Relaxed structures from a DFT study of gaseous PH(NMe2); name: (dimethylamido)hydridophosphorus

They can include metastable forms and fragments. An ion may have rearranged or come apart. Learned potentials proposed many of the starting structures.

The neutral form of PH(NMe2) (2 C, 7 H, 1 N and 1 P atoms, doublet), relaxed in ωB97X-D3(BJ):
11
pbc="F F F"
P -1.959 -0.197 0.548
H -2.392 0.856 -0.299
C 0.598 -1.039 0.708
N -0.344 -0.148 0.058
C 0.265 0.886 -0.75
H 1.257 -0.491 1.395
H 0.061 -1.798 1.277
H 1.223 -1.543 -0.038
H -0.5 1.439 -1.292
H 0.955 0.441 -1.476
H 0.835 1.593 -0.131

The cation of PH(NMe2) (2 C, 7 H, 1 N and 1 P atoms, charge +1, singlet), relaxed in ωB97X-D3(BJ):
11
pbc="F F F"
P -1.645 -0.987 0.525
H -2.525 -0.124 -0.18
C 0.992 -0.762 0.643
N -0.292 -0.233 0.134
C -0.148 0.971 -0.702
H 1.474 0.012 1.241
H 0.817 -1.648 1.252
H 1.625 -1.014 -0.208
H -1.121 1.312 -1.045
H 0.488 0.725 -1.554
H 0.335 1.748 -0.107

The anion of PH(NMe2) (2 C, 7 H, 1 N and 1 P atoms, charge -1, singlet), relaxed in ωB97X-D3(BJ):
11
pbc="F F F"
P -1.907 0.659 -0.489
H -2.087 0.365 0.922
C 0.089 -1.204 -0.355
N -0.191 0.195 -0.578
C 0.718 1.017 0.187
H -0.076 -1.502 0.702
H -0.572 -1.811 -0.974
H 1.138 -1.442 -0.605
H 0.526 2.069 -0.027
H 1.767 0.782 -0.062
H 0.595 0.872 1.281
